Crystal record: EuRuAs (P4/nmm)

This crystal was modelled from BaRuP (P4/nmm; itself a constructed crystal) by replacing P by As, then replacing Ba by Eu.

How was it computed?
Structure relaxed by rVV10 in our DFT code. Also run on that structure: optB88-vdW+U (VASP; U = 6 eV on Eu f). Relaxed separately: the hybrid HSE06+D3(BJ) (our DFT code).

Computing times, on virtual CPUs of a shared AMD EPYC server
Method | k-points | One run
rVV10 (our DFT code) | 10×10×4 | 1.7 min on 1 CPU
optB88-vdW+U (VASP) | 10×10×4 | not given
r2SCAN+D3(BJ) (our DFT code) | 10×10×4 | 85 s on 1 CPU
HSE06+D3(BJ) (our DFT code) | 8×8×3 | 1.9 min on 8 CPUs
One run is the wall time to compute the 6-atom cell from scratch, at fixed geometry with those k-points, plus any analysis of its bands, orbitals and charges, which differs between methods.

The cell's proportions changed by 37% as it relaxed. rVV10: Without U the 4f levels lie too near the Fermi level. HSE06+D3(BJ): An open 4f shell can settle in one of several states, which need not be the lowest. optB88-vdW+U: An open 4f shell can settle in one of several states. HSE06+D3(BJ) (our DFT code): In tests on layered crystals, this functional made a layer's own lattice about 1% too small, and put the layers about 3% too close. HSE06+D3(BJ) tends to make a metal's bands too wide and its moments too large, so a GGA is often nearer to measurement. Bulk EuRuAs was computed with parallel spins. At its relaxed geometry under rVV10, the lower of two antiparallel starts ends within 15 meV per magnetic atom, so the true order is left open. The geometry comes from the rVV10 functional, which tends to make lattice constants too large, by up to about 3%.

Where are the atoms?
{"space_group": "P4/nmm (No. 129, origin choice 1)", "abc_angstrom": [4.241, 4.241, 7.096], "angles": [90, 90, 90], "sites": [["As", "2c", 0, 0.5, 0.1941], ["Ru", "2a", 0, 0, 0], ["Eu", "2c", 0.5, 0, 0.3326]]}

What is known of its stability?
At 0 K, rVV10 finds no imaginary vibration at the zone centre.

What does the calculation predict?
Property | rVV10 | HSE06+D3(BJ) | optB88-vdW+U
Formation energy (eV/atom) | −0.660 | −0.887 | n/a
Spin moment per atom (μB) | 2.44 | 2.54 | 2.49
Volume per atom (Å³) | 21.27 | 19.88 | n/a
Bulk modulus (GPa) | 73 | 84 | n/a

It has no band gap in rVV10. It has none in HSE06+D3(BJ) either.